Relaxed surfaces of Cs2SnCaBr6 (P21/c)

Miller indices refer to the conventional cell with roughly a = 11.5 Å, b = 8.0 Å, c = 8.1 Å, beta = 90.1°. A slab's termination, or an adsorbate's site, needn't be the most stable one. Unless it was free, the lattice is the bulk crystal's, which may come from another functional.

A (100) slab (12 Br, 2 Ca, 4 Cs and 2 Sn atoms), relaxed in r2SCAN+rVV10 with the first 10 atoms held:
20
Lattice="8.0214 0 0 0 8.0361 0 0 0 25.227" pbc="T T F"
Cs 0.053 3.521 11.412
Br 4.384 3.781 11.384
Cs 3.958 7.539 11.412
Br 7.648 7.799 11.384
Br 2.199 1.544 13.951
Br 1.811 5.562 13.951
Ca 4.011 3.748 14.211
Ca 0 7.766 14.211
Br 6.21 1.933 14.471
Br 5.822 5.951 14.471
Br 6.161 1.888 8.645
Sn 4.017 3.588 8.606
Br 5.871 5.906 8.645
Sn 8.015 7.606 8.606
Br 2.173 1.599 9.208
Br 1.837 5.617 9.208
Cs 0.1 3.906 16.738
Cs 3.911 7.924 16.738
Br 3.75 3.724 17.039
Br 0.26 7.742 17.039

A (001) slab (24 Br, 4 Ca, 8 Cs and 4 Sn atoms), relaxed in r2SCAN+rVV10 with the first 16 atoms held:
40
Lattice="8.0214 0 0 0 11.4957 0 0 0 32.0538" pbc="T T F"
Cs 3.958 8.668 13.747
Sn 0 0.126 14.018
Br 0.374 3.047 14.029
Ca 0 5.874 14.018
Br 7.648 8.701 14.007
Cs 4.063 3.08 14.289
Br 2.414 11.374 15.622
Br 2.199 6.162 15.829
Br 6.21 5.649 16.225
Br 6.424 0.437 16.431
Cs 0.053 8.731 17.765
Sn 4.011 0.189 18.036
Br 3.637 3.11 18.047
Ca 4.011 5.937 18.036
Br 4.384 8.764 18.024
Cs 7.969 3.143 18.306
Br 6.539 0.232 8.506
Br 6.482 5.771 8.51
Sn 4.173 0.177 9.762
Ca 4.218 5.838 10.05
Br 3.687 3.058 10.126
Br 4.062 8.678 10.06
Cs 7.781 8.712 10.187
Cs 7.862 3.024 10.374
Br 1.773 6.043 11.73
Br 1.626 11.43 11.753
Br 5.5 0.274 12.165
Br 5.728 5.667 12.4
Br 1.717 6.144 19.654
Br 1.489 0.041 19.889
Br 5.636 0.381 20.301
Br 5.783 5.768 20.324
Cs 3.851 8.787 21.68
Cs 3.77 3.099 21.867
Br 7.698 8.753 21.928
Br 0.051 3.133 21.994
Ca 0.207 5.973 22.004
Sn 0.163 0.138 22.292
Br 2.528 0.083 23.547
Br 2.472 6.04 23.544

A (011) slab (24 Br, 4 Ca, 8 Cs and 4 Sn atoms), relaxed in r2SCAN+rVV10 with the first 20 atoms held:
40
Lattice="11.3544 0 0 -0.1276 11.495 0 0 0 25.6984" pbc="T T F"
Br 8.536 0.154 10.682
Br 0.244 2.798 10.985
Br 8.472 5.365 10.979
Br 5.875 8.451 11
Ca -0.043 5.622 11.257
Ca 5.634 5.622 11.257
Sn -0.107 11.369 11.257
Sn 5.57 11.369 11.257
Br 5.394 2.792 11.513
Br 2.796 5.879 11.534
Br 11.024 8.445 11.529
Br 2.733 11.089 11.832
Cs 2.603 2.793 13.941
Cs 8.355 2.794 13.867
Br 10.803 0.116 14.098
Br 11.042 5.33 14.093
Br 5.914 5.85 14.098
Br 6.153 11.064 14.092
Cs 2.998 8.387 14.249
Cs 8.601 8.386 14.324
Br 5.294 0.111 8.437
Br 5.457 5.447 8.407
Br 0.15 5.879 8.424
Br 0.266 11.119 8.445
Cs 8.115 2.879 8.536
Cs 2.884 2.872 8.722
Cs 8.741 8.415 8.778
Cs 2.773 8.523 8.994
Br 2.666 11.466 16.01
Br 5.771 2.734 16.378
Br 0.151 8.393 16.498
Br 2.832 5.419 16.78
Ca 5.7 5.537 16.845
Ca -0.027 5.583 16.843
Sn 5.714 11.283 16.841
Sn 0.008 11.396 16.794
Br 11.222 2.745 16.868
Br 5.473 8.381 16.964
Br 8.387 11.049 17.17
Br 8.511 5.733 17.252

A (211) slab (36 Br, 6 Ca, 12 Cs and 6 Sn atoms), relaxed in r2SCAN+rVV10 with the first 22 atoms held:
60
Lattice="11.3544 0 0 -0.1485 16.2465 0 0 0 28.1101" pbc="T T F"
Br 5.784 6.492 11.887
Br 4.987 2.397 12.24
Br 5.765 10.511 12.23
Br 10.875 14.163 12.207
Br 10.933 6.118 12.261
Br 2.657 8.331 13.677
Br 8.408 0.8 13.84
Cs 2.539 4.475 13.946
Cs 8.142 4.422 13.999
Sn 5.57 0.198 14.055
Sn 11.248 0.198 14.055
Ca 5.496 8.321 14.055
Ca 11.173 8.321 14.055
Cs 2.85 12.22 14.111
Cs 8.453 12.167 14.164
Br 2.584 15.843 14.271
Br 8.335 8.311 14.433
Br 0.059 10.524 15.849
Br 0.117 2.48 15.904
Br 5.227 6.131 15.88
Br 6.005 14.245 15.87
Br 5.209 10.15 16.223
Br 5.501 10.026 8.279
Br 0.058 14.687 8.336
Br 11.204 7.155 8.58
Br 5.664 1.255 8.66
Br 8.395 12.335 9.697
Sn 0.003 4.776 9.848
Sn 5.676 3.653 9.854
Ca 5.577 12.155 9.997
Ca 11.211 12.524 9.999
Cs 2.899 8.502 10.119
Br 2.634 4.919 10.222
Cs 8.21 8.501 10.197
Cs 8.667 16.243 10.155
Br 2.714 12.307 10.28
Cs 2.578 16.118 10.439
Br 8.28 3.591 10.454
Br 11.05 10.19 11.816
Br 5.703 14.503 11.773
Br 0.31 2.108 11.861
Br 10.682 14.534 16.249
Br 5.29 2.139 16.337
Br -0.058 6.452 16.294
Cs 8.414 0.525 17.671
Br 2.712 13.051 17.656
Br 8.278 4.335 17.83
Cs 2.782 8.141 17.914
Br 8.358 11.723 17.888
Cs 2.325 0.399 17.956
Cs 8.093 8.14 17.991
Ca 11.135 4.118 18.111
Ca 5.415 4.488 18.113
Sn 10.989 11.866 18.262
Sn 5.316 12.989 18.256
Br 2.597 4.307 18.413
Br 5.328 15.387 19.45
Br 11.143 9.487 19.53
Br 10.934 1.955 19.774
Br 5.492 6.616 19.831

A (21-1) slab (36 Br, 6 Ca, 12 Cs and 6 Sn atoms), relaxed in r2SCAN+rVV10 with the first 20 atoms held:
60
Lattice="11.3544 0 0 -0.1068 16.0674 0 0 0 28.2635" pbc="T T F"
Br 5.464 2.09 12.329
Br 0.593 5.755 12.292
Br 5.394 10.18 12.251
Br 11.042 13.798 12.283
Br 8.536 7.726 13.527
Cs 8.355 11.844 13.915
Cs 2.603 11.896 13.968
Br 8.59 0.278 14.146
Sn 0.021 7.934 14.132
Sn 5.698 7.934 14.132
Br 2.806 15.59 14.117
Ca -0.033 15.967 14.132
Ca 5.645 15.967 14.132
Cs 3.041 4.023 14.348
Cs 8.793 3.971 14.295
Br 2.86 8.142 14.736
Br 5.932 13.777 15.934
Br 0.354 2.069 15.981
Br 6.002 5.688 16.012
Br 10.803 10.113 15.971
Br 5.395 9.707 8.301
Br 11.22 14.482 8.437
Br 5.801 1.086 8.652
Br 11.157 6.747 8.694
Br 2.926 3.574 9.704
Sn 5.589 3.471 9.894
Sn 11.251 4.373 9.981
Cs 8.018 7.981 10.026
Ca 5.588 11.841 10.016
Br 8.443 11.764 9.988
Ca 11.256 12.243 10.006
Br 2.757 12.193 10.089
Cs 2.842 8.099 10.268
Cs 2.652 15.947 10.345
Cs 8.797 0.038 10.408
Br 8.636 4.338 10.721
Br 5.823 14.145 11.85
Br 0.073 9.899 11.851
Br 5.235 6.026 11.957
Br 0.2 1.846 12.068
Br 11.196 14.022 16.196
Br 6.161 9.841 16.306
Br 5.573 1.723 16.414
Br -0.031 5.968 16.413
Br 2.76 11.529 17.542
Cs 2.599 15.829 17.855
Cs 8.637 15.988 17.918
Cs 8.554 7.768 17.996
Br 8.639 3.675 18.174
Ca 5.808 4.027 18.247
Cs 3.378 7.887 18.237
Ca 0.14 3.624 18.257
Br 2.953 4.103 18.275
Sn 0.145 11.495 18.283
Sn 5.807 12.397 18.37
Br 8.47 12.293 18.56
Br 0.239 9.12 19.57
Br 5.595 14.782 19.612
Br 0.176 1.385 19.826
Br 6.001 6.16 19.962
